Relaxed crystal structures

SrAl2SiN4 (Pc), relaxed in r2SCAN:
{"group": "Pc", "cell": {"a": 6.783, "b": 5.619, "c": 5.128, "beta": 90.6}, "sites": [["Sr", "2a", 0, 0.3171, 0.5], ["Al", "2a", 0.2698, 0.1383, 0.0374], ["Al", "2a", 0.5253, 0.6744, 0.0065], ["Si", "2a", 0.7487, 0.152, 0.0114], ["N", "2a", 0.9987, 0.2322, 0.9823], ["N", "2a", 0.3094, 0.1588, 0.3934], ["N", "2a", 0.555, 0.6524, 0.3863], ["N", "2a", 0.7087, 0.1167, 0.3465]]}
